Relaxed point defects in Ti6Mg22O27 (P2/m)

Each is one defect in a periodic cell, named by the atoms that it adds and removes. Nearby atoms may have rearranged, and its site needn't be the most stable one. Unless it was free, the lattice is the bulk crystal's, which may come from another functional.

One Ti vacancy (Mg44O54Ti11, net moment 2 μB), relaxed in r2SCAN:
109
Lattice="5.3355 0 9.3375 1.3294 -8.4332 -9.3387 1.3294 8.4332 -9.3387" pbc="T T T"
Ti 3.246 0.025 -16.872
O 3.991 -0.018 -14.637
O 1.992 -2.108 -13.998
Mg 4.695 0.006 -12.676
O 2.667 -4.224 -12.002
Mg 2.677 -2.143 -12.024
O 2.685 -0.003 -11.997
Mg 2.69 2.137 -12.029
O 2.667 4.229 -12.001
Mg 5.317 -2.123 -10.689
O 5.333 0.009 -10.7
Mg 5.397 2.123 -10.654
Mg 3.261 -4.288 -9.981
O 3.356 -2.123 -10.014
O 3.339 2.131 -10.019
Mg 3.313 4.224 -9.99
Ti 3.18 0.009 -9.941
O 1.33 -4.077 -9.339
Ti 1.33 -1.936 -9.34
Ti 1.33 1.933 -9.34
O 1.33 4.231 -9.34
Ti 1.33 6.598 -9.34
O 5.963 -2.105 -8.668
Ti 6.178 0.022 -8.747
O 5.873 2.085 -8.636
O 3.99 -4.218 -8.01
Mg 4.001 -2.135 -7.994
O 3.969 -0.017 -8.001
Mg 3.999 2.13 -7.981
O 3.977 4.228 -8.003
Ti 1.894 0.002 -7.609
Mg 1.969 -4.292 -7.404
Mg 1.981 4.236 -7.36
O 1.984 -2.113 -7.345
O 1.985 2.123 -7.345
O 1.995 6.334 -7.308
O 2.025 -6.349 -7.217
Mg 6.683 2.12 -6.722
Mg 6.646 -2.115 -6.647
O 6.636 0.003 -6.647
O 4.672 -6.324 -6.007
Mg 4.642 -4.22 -6.001
O 4.656 -2.105 -6.015
Mg 4.629 0.006 -6.005
O 4.646 2.107 -6.001
Mg 4.654 4.205 -6.005
O 4.662 6.32 -6.013
Mg 2.664 -6.338 -5.32
O 2.661 -4.203 -5.333
Mg 2.661 -2.097 -5.345
O 2.66 -0.004 -5.326
Mg 2.657 2.09 -5.324
O 2.656 4.22 -5.339
Mg 2.663 6.337 -5.325
Mg 0.671 -4.225 -4.679
Mg 7.324 -4.225 -4.663
O 0.668 -2.108 -4.681
Mg 0.672 0.008 -4.681
Mg 7.324 0.008 -4.66
O 0.675 2.107 -4.694
O 7.321 2.107 -4.647
Mg 5.332 -6.338 -4.021
O 5.335 -4.203 -4.009
Mg 5.334 -2.097 -3.997
O 5.335 -0.004 -4.016
Mg 5.338 2.09 -4.017
O 5.339 4.22 -4.002
Mg 5.332 6.337 -4.017
O 3.324 -6.324 -3.334
Mg 3.354 -4.22 -3.34
O 3.34 -2.105 -3.326
Mg 3.366 0.006 -3.337
O 3.349 2.107 -3.34
Mg 3.342 4.205 -3.337
O 3.334 6.32 -3.328
Mg 1.349 -2.114 -2.695
O 1.36 0.003 -2.695
Mg 1.313 2.12 -2.62
O 5.97 -6.35 -2.125
O 6.012 -2.113 -1.997
O 6.01 2.123 -1.997
Mg 6.014 4.236 -1.981
O 6 6.334 -2.033
Mg 6.026 -4.292 -1.938
Ti 6.102 0.002 -1.733
Mg 3.997 2.13 -1.361
O 4.006 -4.218 -1.332
Mg 3.995 -2.135 -1.347
O 4.026 -0.017 -1.34
O 4.018 4.227 -1.339
O 2.032 -2.105 -0.674
O 2.123 2.085 -0.705
Ti 1.817 0.022 -0.595
Mg 4.734 -4.288 0.639
Ti 4.816 0.009 0.599
Mg 4.682 4.224 0.648
O 4.64 -2.123 0.672
O 4.656 2.131 0.677
Mg 2.679 -2.123 1.347
Mg 2.599 2.123 1.313
O 2.663 0.009 1.359
O 5.328 -4.224 2.661
Mg 5.318 -2.143 2.683
O 5.311 -0.003 2.655
Mg 5.305 2.137 2.687
O 5.328 4.229 2.659
Mg 3.3 0.006 3.335
O 4.005 -0.018 5.296
Ti 4.749 0.025 7.53
